Relaxed structures: amorphous SiO2/HfO2 with an oxide layer of 50% Al and 50% Be

Each slab has the added oxide between SiO2 below and HfO2 above. Learned potentials melted, quenched and relaxed it. DFT then relaxed only its middle, for up to 12 steps.

A slab (Al4Be4Hf24O106Si24), relaxed in r2SCAN:
162
Lattice="10.5 0 0 0 10.5 0 0 0 28" pbc="T T F"
O 7.487 4.775 5.247
O 4.785 4.361 5.357
O 6.222 2.207 5.519
O 2.153 3.563 5.716
O 9.976 4.324 5.681
O 9.567 6.902 5.713
Si 6.265 3.812 5.806
O 1.538 8.068 5.932
O 0.274 1.742 6.006
Si 8.825 5.439 6.01
O 9.984 9.557 6.101
O 6.051 10.086 6.079
O 8.296 1.01 6.173
Si 3.409 4.463 6.239
Si 0.625 3.317 6.251
O 2.889 5.972 6.261
O 4.306 8.141 6.336
Si 6.728 1.001 6.503
Si 10.488 8.053 6.45
Si 9.77 0.587 6.594
Si 2.859 7.511 6.701
Si 5.507 8.925 7.083
O 6.395 3.799 7.426
O 8.242 5.737 7.497
O 6.797 7.999 7.521
O 0.604 3.731 7.805
O 3.838 4.085 7.773
O 6.477 1.127 8.131
O 0.049 7.833 8.102
O 9.853 0.628 8.201
Si 7.15 6.618 8.314
O 2.609 7.785 8.285
Si 5.287 4.387 8.435
O 4.895 9.647 8.401
O 5.663 5.964 8.502
Si 1.279 8.146 9.097
Si 5.444 0.456 9.196
O 1.44 1.704 9.2
Si 1.19 3.291 9.302
Si 0.36 0.551 9.437
O 1.234 9.689 9.536
O 4.217 1.421 9.637
O 7.736 6.804 9.801
O 2.625 3.736 9.908
O 5.19 3.77 9.92
Si 3.918 2.846 10.396
O 1.17 7.207 10.421
O 6.267 0.026 10.528
O 0.17 3.705 10.515
O 9.969 0.87 10.708
Si 7.916 6.169 11.261
O 9.605 8.663 11.307
O 7.313 4.704 11.493
Si 10.495 7.378 11.506
O 9.52 6.09 11.579
O 6.922 2.208 11.802
Al 9.522 10.271 11.892
Si 6.676 0.628 11.975
O 3.749 2.642 11.973
Si 0.188 3.556 12.138
O 7.185 7.12 12.344
Si 7.564 3.49 12.549
O 0.869 2.165 12.634
O 7.996 10.498 12.623
O 9.188 3.477 12.742
O 1.172 4.683 12.888
O 5.455 0.278 13.022
O 0.636 7.529 13.036
O 0.388 10.164 13.163
Be 3.349 2.356 13.391
O 5.094 5.714 13.36
Si 6.23 6.826 13.602
Al 3.562 5.1 13.728
Be 10.381 8.768 13.704
Si 0.917 1.102 13.845
O 5.348 8.167 13.804
O 6.86 3.625 13.984
Al 0.864 6.013 13.965
Si 5.427 9.724 14.24
O 2.504 1.296 14.292
O 3.858 3.53 14.365
O 2.575 6.342 14.472
O 9.14 8.568 14.529
O 7.179 6.575 14.915
O 3.991 9.765 14.997
O 10.418 1.237 15.07
Al 5.536 3.403 15.063
O 10.108 6.139 15.107
Be 8.836 7.119 15.15
O 6.714 9.923 15.226
Be 8.214 9.515 15.292
O 5.372 1.793 15.746
Hf 3.1 7.966 15.749
Hf 3.337 0.892 16.325
O 5.558 4.533 16.47
O 2.069 9.594 16.537
O 8.405 2.033 16.806
O 1.224 4.432 16.767
O 8.669 7.291 16.756
O 8.592 9.979 16.755
O 4.581 7.559 16.896
Hf 6.727 0.845 17.034
Hf 10.133 0.98 17.039
O 8.561 4.805 16.954
Hf 6.966 6.007 17.002
O 1.714 7.183 17.032
O 1.578 1.536 17.124
Hf 10.439 5.919 17.215
O 4.875 10.44 17.331
O 3.642 2.409 17.753
Hf 1.655 3.31 18.265
Hf 8.575 8.598 18.349
O 6.547 2.321 18.417
Hf 8.472 3.393 18.372
Hf 4.986 3.709 18.363
O 6.786 7.517 18.371
Hf 1.42 8.721 18.373
Hf 5.132 8.821 18.421
O 10.221 2.326 18.537
O 10.277 7.483 18.66
O 10.343 10.032 18.661
O 6.765 4.869 18.82
O 6.894 10.016 18.783
O 3.268 4.674 18.898
O 10.255 4.769 18.898
O 3.235 9.425 18.949
O 1.53 3.543 20.503
O 5.032 3.539 20.502
O 8.527 3.541 20.501
O 1.534 8.792 20.508
O 5.027 8.791 20.501
O 8.529 8.79 20.504
O 1.53 0.82 20.7
O 5.028 0.819 20.7
O 8.529 0.817 20.698
O 1.53 6.07 20.698
O 5.03 6.068 20.696
O 8.53 6.069 20.698
Hf 3.279 4.956 20.984
Hf 6.779 4.956 20.985
Hf 10.279 4.957 20.985
Hf 3.278 10.205 20.989
Hf 6.777 10.206 20.986
Hf 10.279 10.207 20.989
Hf 1.529 2.293 22.088
Hf 5.029 2.293 22.089
Hf 8.528 2.294 22.086
Hf 1.531 7.542 22.09
Hf 5.03 7.543 22.086
Hf 8.53 7.543 22.089
O 3.277 1.146 22.515
O 6.779 1.147 22.511
O 10.279 1.148 22.513
O 3.28 3.588 22.46
O 6.779 3.59 22.462
O 10.276 3.59 22.459
O 3.281 6.395 22.511
O 6.78 6.397 22.51
O 10.28 6.397 22.512
O 3.283 8.838 22.466
O 6.777 8.839 22.461
O 10.278 8.838 22.464

A slab (Al4Be4Hf24O106Si24), relaxed in r2SCAN:
162
Lattice="10.5 0 0 0 10.5 0 0 0 28" pbc="T T F"
O 8.751 1.072 5.222
O 0.899 1.515 5.339
O 9.747 3.645 5.43
O 7.981 8.925 5.5
O 6.188 0.344 5.7
O 9.071 6.394 5.706
O 3.649 1.097 5.754
Si 9.928 2.061 5.81
Si 7.746 10.481 5.939
O 7.373 4.471 6.079
Si 8.949 4.845 6.211
Si 2.13 1.106 6.338
Si 8.864 7.868 6.381
O 10.311 8.581 6.46
Si 5.07 1.144 6.552
O 5.533 2.681 6.719
O 1.906 10.106 6.914
Si 6.373 3.944 7.229
O 9.815 1.931 7.439
O 8.029 0.079 7.545
O 2.064 2.247 7.471
O 5.334 5.141 7.57
Si 0.784 9.171 7.597
O 9.45 4.824 7.768
O 8.181 7.773 7.866
O 4.922 0.519 8.052
O 1.421 7.861 8.283
Si 9.256 0.728 8.378
O 7.304 3.575 8.523
O 10.433 10.126 8.609
O 3.167 4.187 8.719
Si 4.35 5.271 8.839
Si 2.384 2.801 8.934
O 3.718 6.763 8.918
Si 8.443 4.603 9.038
O 7.512 5.884 9.364
Si 2.235 7.175 9.463
Si 8.16 7.348 9.456
Si 4.566 0.713 9.608
O 3.429 1.838 9.734
O 8.964 1.309 9.819
O 1.358 5.847 9.78
O 1.147 2.81 9.942
O 9.639 7.146 10.139
O 5.085 4.939 10.249
O 5.888 1.221 10.346
O 9.488 4.504 10.283
O 4.051 9.893 10.388
Si 10.461 5.795 10.584
O 7.266 8.168 10.578
O 2.192 8.181 10.73
Si 8.71 1.501 11.372
Al 1.261 1.946 11.417
Si 2.8 9.542 11.382
O 1.832 0.327 11.508
O 7.619 2.687 11.646
Si 6.48 1.45 11.819
Si 4.788 5.328 11.791
O 7.738 0.339 11.989
O 3.162 5.197 11.99
O 5.29 6.898 11.982
Si 6.81 7.486 12.006
O 10.098 1.78 12.142
O 0.465 5.682 12.126
O 7.807 6.24 12.309
O 1.36 3.283 12.743
O 5.59 4.398 12.824
Si 1.77 4.947 12.774
O 3.244 9.096 12.87
O 5.469 1.655 12.988
O 6.939 8.386 13.444
Al 10.269 2.821 13.63
Be 5.565 3.026 13.67
Hf 7.67 5.337 14.034
O 9.282 4.15 14.207
O 1.904 5.347 14.299
Be 8.36 8.466 14.315
O 3.075 0.557 14.544
Si 3.24 9.405 14.451
O 6.787 3.475 14.735
O 9.517 1.695 14.765
O 4.393 2.945 14.897
O 5.763 6.055 14.896
O 8.406 7.041 14.964
Al 5.952 7.818 14.975
O 4.641 8.921 15.08
Si 3.228 1.917 15.336
O 2.031 8.735 15.288
O 9.022 9.46 15.299
O 1.852 2.879 15.357
Be 2.362 4.459 15.37
Be 9.679 0.355 15.554
Hf 8.441 3.022 16.028
Hf 5.378 4.439 16.029
O 3.355 4.763 16.487
O 7.471 4.836 16.618
O 6.59 7.876 16.674
O 10.491 0.912 16.87
O 7.248 1.728 16.862
O 0.005 6.524 16.89
Hf 8.813 7.926 16.923
O 3.233 1.631 16.95
O 10.138 3.679 17.03
Hf 1.7 7.918 17.087
O 3.687 7.206 17.252
Hf 1.252 2.55 17.373
O 10.487 8.83 17.659
Al 5.184 8.055 17.753
O 5.297 4.513 18.071
O 8.261 9.619 18.114
O 2.406 9.428 18.165
O 5.224 9.742 18.2
Hf 3.453 5.538 18.448
Hf 6.925 0.616 18.469
O 1.729 4.182 18.499
Hf 10.416 5.285 18.48
Hf 10.13 0.022 18.625
Hf 3.566 0.406 18.591
Hf 7.163 5.334 18.629
O 8.588 6.847 18.75
O 1.709 6.696 18.946
O 1.573 1.399 19.014
O 8.707 4.293 19.039
O 8.729 1.429 19.101
O 5.214 1.621 19.082
O 5.347 6.861 19.066
O 3.454 0.368 20.67
O 6.958 0.367 20.671
O 10.453 0.373 20.673
O 3.453 5.616 20.675
O 6.954 5.618 20.673
O 10.461 5.624 20.678
O 3.455 2.894 20.867
O 6.957 2.894 20.867
O 10.456 2.901 20.864
O 3.456 8.143 20.869
O 6.957 8.144 20.868
O 10.457 8.149 20.867
Hf 1.704 1.783 21.153
Hf 5.205 1.781 21.154
Hf 8.708 1.781 21.156
Hf 1.706 7.031 21.162
Hf 5.206 7.03 21.158
Hf 8.708 7.032 21.157
Hf 3.455 4.365 22.258
Hf 6.957 4.365 22.256
Hf 10.457 4.367 22.259
Hf 3.457 9.617 22.255
Hf 6.958 9.617 22.256
Hf 10.457 9.619 22.257
O 1.704 0.411 22.625
O 5.206 0.409 22.627
O 8.704 0.41 22.631
O 1.706 5.66 22.638
O 5.204 5.658 22.631
O 8.703 5.659 22.628
O 1.704 3.217 22.682
O 5.207 3.217 22.681
O 8.708 3.218 22.684
O 1.706 8.471 22.685
O 5.207 8.468 22.681
O 8.708 8.468 22.684

A slab (Al4Be4Hf24O106Si24), relaxed in r2SCAN:
162
Lattice="10.5 0 0 0 10.5 0 0 0 29" pbc="T T F"
O 8.5 3.417 5.414
O 6.526 1.433 5.933
Si 7.221 2.867 6.334
O 3.839 0.305 6.502
O 5.876 3.805 6.547
Si 9.366 3.855 6.804
Si 5.399 0.698 6.899
O 0.466 3.497 7.024
O 9.153 5.465 6.956
O 6.089 9.77 7.167
O 1.533 9.385 7.354
O 3.312 3.668 7.647
Si 2.679 0.043 7.65
O 8.234 2.994 7.686
O 7.688 7.738 7.744
O 1.906 1.447 7.882
Si 1.785 3.06 7.949
Si 4.943 3.433 7.858
O 5.182 1.82 8.089
Si 8.811 6.591 8.077
O 10.291 7.312 8.269
Si 6.584 8.789 8.334
Si 1.046 8.331 8.532
O 5.672 4.279 9.037
O 2.461 7.602 8.976
O 5.242 8.067 8.957
O 3.459 9.999 8.996
O 8.081 5.749 9.275
O 1.367 3.552 9.445
O 7.314 9.8 9.383
Si 3.756 8.474 9.528
O 0.505 9.265 9.746
Si 6.929 4.836 9.948
O 8.62 1.278 10.467
O 7.757 3.705 10.732
Si 7.803 10.417 10.766
Si 1.22 3.544 11.089
O 6.23 5.792 11.064
O 3.825 8.378 11.107
Si 10.406 8.935 11.22
Si 8.663 2.572 11.429
O 10.423 7.327 11.412
O 8.884 9.421 11.443
O 10.268 2.905 11.534
O 6.514 0.372 11.668
O 2.586 2.849 11.73
O 1.17 5.063 11.674
O 0.902 9.672 12.249
Si 4.81 8.236 12.343
O 6.379 8.367 12.291
O 4.916 4.038 12.362
Si 5.702 5.431 12.536
Si 0.236 6.137 12.45
O 7.801 2.211 12.823
Si 3.756 3.025 12.878
O 9.402 5.396 13.024
O 4.646 6.66 12.98
Si 6.531 1.199 13.079
O 4.786 1.607 13.191
O 4.099 9.082 13.54
O 6.853 5.402 13.667
Be 6.972 8.133 13.686
Si 1.109 10.285 13.721
O 2.332 0.829 13.817
O 0.945 6.758 13.755
O 8.322 7.591 14.043
Si 8.325 6.003 14.105
Al 3.906 0.241 14.183
O 10.182 0.416 14.171
O 3.144 3.633 14.205
O 6.697 0.124 14.288
Be 4.475 7.453 14.519
O 1.594 9.115 14.74
O 9.903 2.994 14.778
O 5.892 8.011 14.947
O 3.124 6.813 15.018
Si 1.613 7.528 15.015
O 6.337 2.881 15.235
Si 9.884 1.507 15.328
Al 3.058 4.926 15.343
O 8.745 5.463 15.612
Al 6.07 9.6 15.615
O 4.595 0.071 15.818
Al 10.165 4.345 15.78
O 1.352 4.858 15.928
Be 5.873 4.031 16.027
O 4.704 5.035 16.019
O 8.433 1.196 16.089
Be 7.035 1.948 16.105
O 0.449 1.319 16.521
O 0.991 7.371 16.456
O 6.622 9.527 17.354
O 9.768 4.077 17.509
O 6.436 1.55 17.584
O 6.521 4.225 17.583
O 2.976 1.639 17.714
O 6.482 6.8 17.689
Hf 1.394 5.905 17.835
O 3.184 6.898 17.758
O 2.963 9.626 17.755
Hf 4.589 0.493 17.923
O 3 4.423 17.866
O 9.943 9.723 17.872
Hf 1.331 0.338 17.975
Hf 8.209 0.285 17.99
Hf 8.178 5.69 17.967
Hf 4.763 5.677 18.056
O 9.937 6.561 18.075
O 8.406 1.914 19.159
Hf 2.921 3.037 19.227
Hf 6.487 2.995 19.21
Hf 6.474 8.25 19.209
O 1.051 1.912 19.27
Hf 10.017 3.214 19.287
Hf 10.021 8.212 19.283
Hf 3.051 8.291 19.263
O 4.742 1.949 19.423
O 1.325 7.23 19.472
O 8.165 7.194 19.504
O 4.801 7.174 19.588
O 4.828 9.742 19.573
O 4.859 4.43 19.685
O 1.155 4.475 19.661
O 8.193 4.459 19.656
O 1.244 9.708 19.731
O 8.058 9.719 19.69
O 2.98 8.569 21.349
O 2.978 3.317 21.358
O 6.475 3.321 21.361
O 9.981 3.324 21.356
O 6.479 8.572 21.353
O 9.979 8.574 21.357
O 6.481 0.6 21.546
O 9.981 0.6 21.544
O 2.979 5.843 21.545
O 6.481 5.847 21.548
O 2.981 0.595 21.552
O 9.978 5.851 21.555
Hf 1.226 4.732 21.84
Hf 4.729 4.728 21.839
Hf 8.23 4.735 21.842
Hf 1.23 9.983 21.835
Hf 4.731 9.982 21.835
Hf 8.231 9.983 21.836
Hf 2.98 2.066 22.942
Hf 6.481 2.065 22.942
Hf 9.981 2.067 22.938
Hf 2.981 7.316 22.933
Hf 6.481 7.319 22.936
Hf 9.98 7.321 22.942
O 1.226 3.359 23.314
O 4.726 3.361 23.318
O 8.232 3.359 23.312
O 1.232 8.611 23.308
O 4.729 8.611 23.307
O 8.229 8.613 23.31
O 1.229 0.917 23.364
O 4.733 0.919 23.363
O 8.231 0.918 23.364
O 1.232 6.17 23.366
O 4.73 6.17 23.359
O 8.228 6.171 23.37

A slab (Al4Be4Hf24O106Si24), relaxed in r2SCAN:
162
Lattice="10.5 0 0 0 10.5 0 0 0 28" pbc="T T F"
O 1.021 2.878 5.402
O 8.848 3.365 5.381
O 9.662 0.844 5.532
O 8.934 8.699 5.529
O 3.728 3.622 5.567
O 1.872 5.429 5.588
O 8.555 5.945 5.611
O 5.6 1.878 5.87
Si 10.038 2.383 5.921
O 6.349 4.383 5.863
Si 2.183 3.877 5.997
Si 7.954 4.515 6.128
O 3.03 7.819 6.216
Si 5.149 3.364 6.315
Si 9.135 7.288 6.33
Si 8.817 10.15 6.264
O 4.617 9.996 6.384
O 7.244 10.468 6.38
Si 1.817 6.752 6.544
O 0.26 7.228 6.508
Si 5.798 0.552 6.76
Si 4.233 8.568 7.05
O 5.679 7.827 7.246
O 10.024 2.492 7.549
O 2.139 3.711 7.618
O 8.171 4.303 7.743
O 8.223 7.359 7.689
O 9.385 9.998 7.765
O 4.959 3.397 7.943
O 2.187 6.271 8.055
O 5.723 0.973 8.342
Si 6.803 7.678 8.415
Si 9.48 3.697 8.491
O 0.044 4.913 8.594
O 3.749 8.803 8.565
O 1.15 9.013 8.562
Si 1.66 4.864 8.65
Si 10.202 9.527 9.046
Si 5.148 2.292 9.109
O 6.295 6.37 9.241
O 7.057 8.854 9.521
Si 2.481 9.029 9.529
O 3.7 2.094 9.714
O 9.044 3.088 9.902
O 9.552 8.251 9.863
O 10.175 0.166 10.197
O 2.05 4.623 10.195
O 2.549 10.422 10.29
O 6.088 2.714 10.399
O 2.439 7.974 10.739
Si 8.166 8.419 10.659
Si 6.103 6.519 10.832
Si 2.883 1.351 10.896
O 1.494 2.188 11.015
O 4.947 7.531 11.235
O 7.565 7.084 11.36
Si 9.208 3.102 11.5
Si 1.533 3.75 11.482
O 5.74 5.104 11.492
Si 6.275 3.609 11.724
Si 9.752 0.137 11.766
O 8.423 9.532 11.847
O 10.463 4.035 11.893
Si 3.476 7.663 11.951
O 9.18 1.608 12.101
O 3.709 1.347 12.248
O 7.848 3.722 12.153
O 2.953 6.309 12.587
O 2.48 3.857 12.742
O 0.327 10.203 12.844
O 3.738 8.755 13.131
O 5.686 3.211 13.219
Be 8.165 8.783 13.509
Al 4.352 1.941 13.718
O 9.489 7.907 13.772
O 6.764 8.027 13.879
Hf 3.319 5.087 14.074
Be 6.426 6.476 14.079
Be 7.097 3.837 14.191
O 5.341 0.572 14.292
O 7.492 5.368 14.268
O 4.943 6.386 14.404
O 8.384 10.094 14.379
Hf 4.964 8.604 14.653
Hf 0.135 9.614 14.761
O 3.492 2.927 14.934
Hf 9.044 6.548 15.129
O 1.983 5.903 15.224
Hf 7.063 0.643 15.261
O 7.416 2.761 15.277
O 1.978 9.672 15.413
O 10.298 0.755 15.893
O 9.711 5.021 16.241
O 10.088 8.101 16.266
O 6 9.658 16.303
O 7.618 7.142 16.382
O 4.244 7.851 16.449
Al 2.85 2.877 16.652
O 3.665 4.584 16.782
O 3.276 1.133 16.926
Hf 2.669 6.536 16.977
O 7.951 1.09 17.135
Al 7.602 2.969 17.08
Al 2.415 10.012 17.106
O 1.128 2.986 17.398
O 7.065 4.705 17.352
O 2.022 8.309 17.572
Hf 10.131 1.18 17.729
O 5.98 2.643 17.696
Si 7.559 6.223 17.682
Hf 10.441 4.557 17.977
Hf 5.282 8.448 18.102
Be 7.667 10.393 18.075
Hf 4.825 1.136 18.245
Hf 5.055 4.61 18.215
O 1.002 6.213 18.152
Hf 0.145 8.285 18.156
O 0.981 10.307 18.171
O 8.992 3.029 18.349
O 6.251 6.66 18.513
O 3.767 9.806 18.547
O 9.024 9.847 18.549
O 8.916 6.339 18.575
O 3.759 2.937 18.684
O 3.82 6.312 18.669
O 6.323 10.107 18.702
O 4.926 1.164 20.281
O 10.173 1.161 20.261
O 4.924 4.662 20.28
O 10.174 4.656 20.265
O 4.926 8.158 20.279
O 10.174 8.161 20.263
O 2.398 1.16 20.468
O 7.645 1.157 20.465
O 2.399 4.656 20.47
O 7.644 4.658 20.458
O 2.401 8.161 20.47
O 7.645 8.157 20.455
Hf 8.762 2.908 20.743
Hf 8.764 6.407 20.743
Hf 8.762 9.907 20.742
Hf 3.516 2.908 20.766
Hf 3.517 6.409 20.763
Hf 3.514 9.911 20.762
Hf 0.921 1.157 21.851
Hf 6.181 1.156 21.862
Hf 0.925 4.655 21.853
Hf 6.181 4.657 21.859
Hf 0.925 8.158 21.85
Hf 6.183 8.155 21.858
O 4.887 2.912 22.239
O 10.131 2.907 22.218
O 4.885 6.409 22.239
O 10.132 6.409 22.217
O 4.885 9.911 22.234
O 10.129 9.913 22.216
O 2.073 2.905 22.287
O 7.329 2.909 22.276
O 2.072 6.408 22.28
O 7.33 6.408 22.274
O 2.071 9.908 22.283
O 7.329 9.902 22.276

A slab (Al4Be4Hf24O106Si24), relaxed in r2SCAN:
162
Lattice="10.5 0 0 0 10.5 0 0 0 28" pbc="T T F"
O 0.058 4.29 5.128
O 0.013 8.662 5.12
O 9.067 2.102 5.236
O 8.322 10.027 5.198
O 1.52 6.485 5.37
O 8.272 7.332 5.393
O 6.614 1.457 5.517
O 2.605 4.09 5.493
O 2.578 8.879 5.459
O 8.034 4.657 5.59
Si 9.26 3.594 5.797
Si 1.286 8.006 5.848
Si 9.034 8.709 5.769
Si 8.101 0.973 5.872
Si 1.323 4.971 5.867
O 4.821 10.1 5.883
O 4.25 2.17 5.977
O 4.728 7.453 6.014
O 4.949 4.838 6.315
Si 3.943 8.838 6.31
Si 5.319 1.043 6.373
Si 3.852 3.66 6.405
Si 8.076 6.075 6.397
Si 5.199 6.271 7.02
O 6.773 6.34 7.281
O 9.481 3.463 7.414
O 9.126 8.83 7.394
O 8.233 0.871 7.495
O 1.112 4.947 7.495
O 9.29 6.03 7.478
O 1.049 8.034 7.46
O 3.565 8.89 7.889
O 5.707 0.946 7.963
O 3.523 3.583 7.965
Si 10.117 4.784 8.118
Si 10.39 8.672 8.396
O 4.507 6.543 8.467
O 0.232 10.3 8.462
Si 7.152 0.854 8.714
O 1.491 1.993 8.742
Si 3.822 7.847 9.112
Si 2.601 3.143 9.211
O 7.429 9.824 9.34
Si 0.49 0.964 9.527
O 9.899 4.644 9.689
O 6.998 1.87 9.929
O 1.948 4.509 9.87
O 2.55 7.19 9.887
O 10.227 8.262 9.935
O 9.787 1.959 10.014
O 4.762 8.523 10.229
O 3.55 2.609 10.416
Si 9.645 3.423 10.739
Si 2.603 5.77 10.681
Si 7.642 9.135 10.759
O 0.874 0.059 10.866
O 4.084 5.18 11.021
O 7.902 7.605 11.228
O 8.16 3.651 11.31
Si 0.011 9.227 11.271
Si 7.014 2.516 11.433
O 8.936 9.898 11.537
Si 4.116 3.631 11.58
O 6.399 9.673 11.747
Si 5.065 8.585 11.826
O 5.635 3.224 11.858
O 0.18 3.467 11.967
O 1.842 6.035 12.096
O 5.772 7.258 12.423
O 0.45 8.373 12.491
O 7.383 1.475 12.568
O 3.826 8.933 12.719
Si 7.346 7.274 12.808
O 3.123 3.583 12.86
Al 7.864 10.397 13.025
Be 1.216 7.191 13.14
Hf 1.307 4.346 13.246
O 7.819 5.97 13.576
O 7.773 8.648 13.675
O 0.341 5.952 14.07
Al 3.665 8.385 14.41
O 1.975 7.717 14.512
O 8.611 0.33 14.57
O 8.877 3.357 14.845
Al 7.94 4.89 14.927
O 4.761 7.138 14.925
O 1.233 3.295 14.998
Be 8.883 1.786 15.054
Be 8.242 9.226 15.146
O 4.085 9.88 15.252
Be 2.281 2.217 15.379
Hf 0.461 7.071 15.752
O 9.605 8.657 15.813
O 6.496 4.562 15.888
O 1.631 1.017 16.117
O 3.577 2.514 16.2
O 9.122 5.549 16.201
O 7.042 9.285 16.205
Hf 10.266 3.821 16.432
O 9.611 1.679 16.478
Al 5.168 6.75 16.52
Hf 5.298 10.228 16.695
Hf 0.098 10.294 16.75
O 1.172 5.437 16.825
O 6.358 1.674 16.92
Hf 5.26 3.497 16.998
O 1.347 8.606 16.99
O 4.189 5.362 17.168
O 4.445 8.142 17.379
O 6.732 6.817 17.452
Hf 2.544 1.674 17.88
O 8.803 3.564 17.896
O 8.963 10.248 18.032
O 3.661 0.076 18.082
Hf 8.086 1.641 18.063
Hf 7.691 8.617 18.09
Hf 2.597 5.027 18.309
Hf 8.032 5.491 18.271
Hf 2.81 8.59 18.298
O 0.989 0.434 18.506
O 1.161 3.409 18.471
O 6.136 9.896 18.522
O 3.782 3.189 18.633
O 9.133 7.147 18.583
O 6.293 3.934 18.741
O 1.934 6.756 19.111
O 7.121 1.3 19.78
O 9.649 1.695 19.883
O 9.493 4.931 20.03
O 2.158 9.301 20.033
O 7.194 5.967 20.109
O 3.777 5.181 20.225
O 7.366 8.798 20.165
O 4.681 8.555 20.306
Hf 0.57 0.004 20.506
Hf 0.284 3.35 20.471
Hf 5.269 3.662 20.492
O 4.574 1.741 20.647
Hf 5.711 10.401 20.574
Hf 0.176 6.612 20.728
O 10.218 8.58 20.843
O 1.597 1.9 20.998
Hf 5.848 7.084 21.254
Hf 8.268 1.586 21.416
O 6.902 3.081 21.538
O 1.212 4.806 21.477
Hf 8.057 4.894 21.634
Hf 3.056 8.721 21.709
O 5.779 5.157 21.94
O 1.76 7.134 21.935
Hf 8.441 8.864 21.875
O 9.589 0.136 22.027
Hf 3.067 5.394 22.04
O 7.091 0.042 22.082
Hf 3.183 1.491 22.079
O 9.364 3.274 22.059
O 9.14 6.554 22.12
O 1.861 10.283 22.239
O 4.375 10.302 22.2
O 4.145 7.107 22.473
O 3.514 3.441 22.554
O 6.907 7.842 22.647

A slab (Al4Be4Hf24O106Si24), relaxed in r2SCAN:
162
Lattice="10.5 0 0 0 10.5 0 0 0 28" pbc="T T F"
O 4.976 3.59 5.362
O 7.311 4.863 5.413
O 5.118 6.359 5.422
O 6.064 8.851 5.474
O 5.819 0.955 5.563
O 8.28 0.032 5.694
O 0.345 1.408 5.74
O 8.697 2.614 5.668
O 3.318 1.573 5.84
Si 5.746 4.946 5.878
Si 4.845 2.131 6.114
O 3.46 8.271 6.077
Si 6.719 10.214 6.099
Si 9.296 1.217 6.244
Si 8.514 4.124 6.226
O 9.864 5.05 6.171
Si 5.002 7.804 6.152
Si 1.825 1.175 6.418
O 1.703 10.051 6.424
O 1.164 7.209 6.629
Si 2.095 8.552 6.904
Si 0.31 5.913 7.203
O 5.679 4.941 7.511
O 5.481 2.404 7.624
O 1.847 2.175 7.706
O 7.958 3.794 7.722
O 6.62 9.999 7.736
O 5.318 7.782 7.752
O 9.252 0.925 7.874
O 1.253 4.799 7.935
Si 6.4 3.652 8.195
O 9.771 6.56 8.228
O 2.117 8.838 8.502
Si 1.799 3.466 8.685
Si 5.643 9.071 8.685
O 8.858 8.914 8.903
O 4.357 10.012 9.003
Si 9.007 0.009 9.231
O 3.109 4.281 9.289
Si 9.09 7.378 9.419
O 6.424 3.825 9.747
Si 3.031 9.438 9.716
O 7.805 6.545 9.846
O 10.373 0.288 10.043
O 1.153 2.704 10.009
O 6.069 8.474 10.102
O 2.36 0.216 10.42
O 7.839 0.378 10.352
Al 6.793 5.323 10.486
Si 1.072 1.191 10.647
O 4.973 5.962 10.552
O 10.178 7.462 10.644
Si 3.742 4.745 10.698
O 3.569 8.285 10.791
Si 5.062 7.625 11.072
O 4.286 3.338 11.196
O 2.765 5.383 11.807
Si 7.435 0.736 11.906
O 6.489 2.037 11.886
O 7.341 4.818 12.01
O 0.784 1.223 12.239
Si 10.231 7.473 12.236
Si 5.067 2.666 12.402
O 5.859 7.511 12.425
Be 10.251 0.074 12.743
O 8.827 0.962 12.774
O 9.915 8.974 12.823
O 6.595 10.14 12.821
O 9.111 6.534 12.914
O 1.136 7.04 12.853
O 4.189 1.443 13.01
Si 8.446 5.087 13.078
O 9.54 3.92 13.183
Si 2.328 6.006 13.257
Be 6.436 8.574 13.418
O 5.23 3.793 13.537
O 3.448 6.871 13.974
Hf 9.914 2.25 14.091
O 0.185 0.23 14.336
Hf 5.145 0.35 14.313
O 1.882 4.926 14.358
O 5.163 8.905 14.379
Be 1.641 0.899 14.472
O 7.615 5.023 14.556
O 7.609 8.181 14.596
O 6.728 1.817 14.666
Al 6.409 3.597 14.737
O 1.292 2.371 14.852
O 2.846 0.062 14.996
Hf 9.652 8.99 14.961
Al 4.327 7.646 15.17
Hf 7.433 6.625 15.837
O 9.612 7.148 15.751
O 8.998 2.288 15.868
Al 7.503 1.097 16.122
Hf 1.688 3.977 16.077
O 0.904 9.008 16.174
O 8.634 10.164 16.24
O 5.714 0.27 16.297
O 5.338 6.68 16.31
Si 2.358 9.68 16.314
O 6.012 3.891 16.357
O 10.305 4.59 16.402
O 3.535 8.541 16.522
O 3.37 3.104 17.036
O 2.069 5.907 17.346
Hf 10.416 6.381 17.433
O 2.625 0.153 17.605
O 8.208 6.434 17.63
O 0.938 2.737 17.745
O 7.465 1.745 17.765
Hf 9.315 2.944 17.889
Hf 3.946 6.341 18.013
Hf 5.107 9.864 17.979
Hf 5.976 3.132 18.098
O 6.954 9.337 18.178
Hf 8.865 9.777 18.306
Hf 2.635 2.009 18.401
O 7.563 4.173 18.57
O 9.793 1.033 18.73
O 4.789 1.27 18.749
O 10.002 8.143 18.653
O 4.75 4.709 18.766
O 9.885 4.846 18.815
O 4.621 8.019 18.787
Be 8.292 5.522 18.896
O 3.381 2.828 20.4
O 8.633 2.824 20.399
O 3.384 6.321 20.395
O 8.631 6.326 20.395
O 3.381 9.837 20.392
O 8.63 9.836 20.391
O 0.657 2.826 20.598
O 5.907 2.823 20.589
O 0.654 6.323 20.592
O 5.905 6.319 20.596
O 0.654 9.827 20.588
O 5.904 9.822 20.592
Hf 4.788 1.073 20.881
Hf 10.038 1.076 20.883
Hf 4.789 4.569 20.886
Hf 10.04 4.572 20.886
Hf 4.794 8.071 20.882
Hf 10.042 8.076 20.879
Hf 2.125 2.824 21.986
Hf 7.372 2.82 21.981
Hf 2.127 6.323 21.977
Hf 7.377 6.32 21.98
Hf 2.126 9.828 21.976
Hf 7.377 9.825 21.977
O 3.418 8.077 22.348
O 8.669 8.077 22.348
O 0.973 1.073 22.41
O 3.415 1.076 22.354
O 6.221 1.073 22.407
O 8.664 1.072 22.356
O 0.976 4.577 22.412
O 3.417 4.575 22.358
O 6.224 4.568 22.411
O 8.664 4.575 22.355
O 0.979 8.076 22.401
O 6.23 8.071 22.407
